Relaxed structures: Fm-3m Cu(100) on Pna21 CdP2(010)

8 cells of Cu(100) on 1 of CdP2(010), with [011] along [001]; the film is strained by +2.4% and −1.8% in the plane and −0.4% along its normal. The learned potential PET-MAD placed the film on the substrate, for up to three pairs of terminations. DFT then relaxed up to 6 Å on each side of the interface, with the rest of the substrate held and the rest of the film rigid, and the same atoms of each slab alone.

The interface (14 Cd, 56 Cu and 28 P atoms), relaxed in r2SCAN+rVV10:
98
Lattice="5.1701 0 0 0 9.9192 0 0 0 44.8" pbc="T T F"
Cd 5.036 1.208 7.189
P 3.156 9.587 7.612
P 1.864 1.167 8.671
P 4.423 8.567 9.07
Cd 2.388 3.349 9.837
P 0.7 9.915 10.114
P 0.666 5.179 10.232
Cd 2.645 8.373 10.943
P 4.42 3.811 11.283
P 1.766 6.155 11.838
Cd 5.155 1.514 12.091
P 3.342 4.927 12.799
P 3.357 9.857 13.013
Cd 0.003 6.48 13.698
P 1.79 1.186 13.921
P 4.375 8.733 14.556
Cd 2.588 3.439 14.78
P 0.772 0.062 15.465
P 0.772 5.022 15.714
Cd 2.588 8.398 16.399
P 4.375 3.774 16.623
P 1.79 6.145 17.258
Cd 0.003 1.521 17.481
P 3.357 4.897 18.166
P 3.357 9.857 18.415
Cd 0.003 6.48 19.1
P 1.79 1.186 19.324
P 4.375 8.733 19.959
Cd 2.588 3.439 20.183
P 0.797 0.028 20.872
P 0.86 5.115 21.15
Cd 2.546 8.291 21.768
P 4.496 3.748 21.907
Cd 0.269 1.641 22.879
P 1.885 6.013 22.868
P 3.378 0.212 23.489
P 3.326 4.464 23.586
P 4.697 8.542 24.069
P 1.929 1.163 24.869
Cd 0.568 4.815 25.017
Cd 3.291 6.798 25.25
P 0.772 9.369 25.7
Cu 2.052 3.214 27.023
Cu 2.224 0.791 27.134
Cu 4.681 3.251 27.147
Cu 2.016 8.151 27.146
Cu 4.724 0.756 27.159
Cu 1.973 5.654 27.2
Cu 4.588 8.177 27.225
Cu 4.606 5.686 27.271
Cu 0.822 1.987 28.911
Cu 3.408 1.999 28.89
Cu 3.311 4.426 28.925
Cu 3.296 6.947 28.926
Cu 3.349 9.437 28.945
Cu 0.769 4.434 28.955
Cu 0.739 6.943 28.981
Cu 0.801 9.431 28.957
Cu 4.662 0.749 30.703
Cu 2.083 0.751 30.709
Cu 2.073 3.211 30.715
Cu 4.653 3.213 30.712
Cu 2.054 5.698 30.712
Cu 4.619 5.69 30.694
Cu 2.059 8.181 30.724
Cu 4.634 8.19 30.708
Cu 0.77 1.981 32.471
Cu 3.355 1.981 32.471
Cu 0.77 4.461 32.471
Cu 3.355 4.461 32.471
Cu 0.77 6.94 32.471
Cu 3.355 6.94 32.471
Cu 0.77 9.42 32.471
Cu 3.355 9.42 32.471
Cu 2.062 0.742 34.216
Cu 4.647 0.742 34.216
Cu 2.062 3.221 34.216
Cu 4.647 3.221 34.216
Cu 2.062 5.701 34.216
Cu 4.647 5.701 34.216
Cu 2.062 8.181 34.216
Cu 4.647 8.181 34.216
Cu 0.769 1.98 35.987
Cu 3.354 1.98 35.987
Cu 0.769 4.459 35.987
Cu 3.354 4.459 35.987
Cu 0.769 6.939 35.987
Cu 3.354 6.939 35.987
Cu 0.769 9.419 35.987
Cu 3.354 9.419 35.987
Cu 2.062 0.74 37.697
Cu 4.647 0.74 37.697
Cu 2.062 3.219 37.697
Cu 4.647 3.219 37.697
Cu 2.062 5.699 37.697
Cu 4.647 5.699 37.697
Cu 2.062 8.179 37.697
Cu 4.647 8.179 37.697

The slab of Pna21 CdP2(010) alone (14 Cd and 28 P atoms), relaxed in r2SCAN+rVV10:
42
Lattice="5.1701 0 0 0 9.9192 0 0 0 33.6" pbc="T T F"
Cd 5.036 1.208 7.038
P 3.156 9.587 7.46
P 1.864 1.167 8.519
P 4.423 8.567 8.919
Cd 2.388 3.349 9.686
P 0.7 9.915 9.963
P 0.666 5.179 10.08
Cd 2.645 8.373 10.791
P 4.42 3.811 11.132
P 1.766 6.155 11.687
Cd 5.155 1.514 11.94
P 3.342 4.927 12.648
P 3.357 9.857 12.861
Cd 0.003 6.48 13.546
P 1.79 1.186 13.77
P 4.375 8.733 14.405
Cd 2.588 3.439 14.629
P 0.772 0.062 15.313
P 0.772 5.022 15.563
Cd 2.588 8.398 16.247
P 4.375 3.774 16.471
P 1.79 6.145 17.106
Cd 0.003 1.521 17.33
P 3.357 4.897 18.015
P 3.357 9.857 18.264
Cd 0.003 6.48 18.949
P 1.79 1.186 19.172
P 4.375 8.733 19.807
Cd 2.588 3.439 20.031
P 0.75 0.089 20.733
P 0.751 4.998 20.942
Cd 2.561 8.423 21.611
P 4.341 3.767 21.898
P 1.844 6.121 22.446
Cd 0.059 1.563 22.812
P 3.243 4.747 23.514
P 3.286 9.913 23.628
Cd 4.97 6.564 23.876
P 1.841 1.372 24.697
P 4.467 8.763 25.068
P 0.544 0.354 26.15
Cd 2.448 8.763 26.489

The strained slab of Fm-3m Cu(100) alone (56 Cu atoms), relaxed in r2SCAN+rVV10:
56
Lattice="5.1701 0 0 0 9.9192 0 0 0 24" pbc="T T F"
Cu 2.077 0.738 6.742
Cu 4.662 0.739 6.742
Cu 2.077 3.217 6.743
Cu 4.662 3.218 6.742
Cu 2.075 5.697 6.742
Cu 4.662 5.699 6.742
Cu 2.073 8.177 6.742
Cu 4.658 8.178 6.742
Cu 0.784 1.978 8.461
Cu 3.369 1.978 8.461
Cu 0.784 4.458 8.461
Cu 3.369 4.458 8.46
Cu 0.782 6.937 8.461
Cu 3.367 6.938 8.46
Cu 0.783 9.417 8.461
Cu 3.368 9.417 8.46
Cu 2.076 0.738 10.238
Cu 4.661 0.738 10.238
Cu 2.076 3.218 10.238
Cu 4.661 3.218 10.238
Cu 2.075 5.698 10.238
Cu 4.66 5.698 10.238
Cu 2.075 8.177 10.238
Cu 4.66 8.178 10.238
Cu 0.783 1.978 12.002
Cu 3.368 1.978 12.002
Cu 0.783 4.458 12.002
Cu 3.368 4.458 12.002
Cu 0.783 6.938 12.002
Cu 3.368 6.938 12.002
Cu 0.783 9.417 12.002
Cu 3.368 9.417 12.002
Cu 2.075 0.739 13.747
Cu 4.66 0.739 13.747
Cu 2.075 3.219 13.747
Cu 4.66 3.219 13.747
Cu 2.075 5.698 13.747
Cu 4.66 5.698 13.747
Cu 2.075 8.178 13.747
Cu 4.66 8.178 13.747
Cu 0.782 1.977 15.518
Cu 3.367 1.977 15.518
Cu 0.782 4.457 15.518
Cu 3.367 4.457 15.518
Cu 0.782 6.936 15.518
Cu 3.367 6.936 15.518
Cu 0.782 9.416 15.518
Cu 3.367 9.416 15.518
Cu 2.076 0.737 17.228
Cu 4.661 0.737 17.228
Cu 2.076 3.217 17.228
Cu 4.661 3.217 17.228
Cu 2.076 5.696 17.228
Cu 4.661 5.696 17.228
Cu 2.076 8.176 17.228
Cu 4.661 8.176 17.228
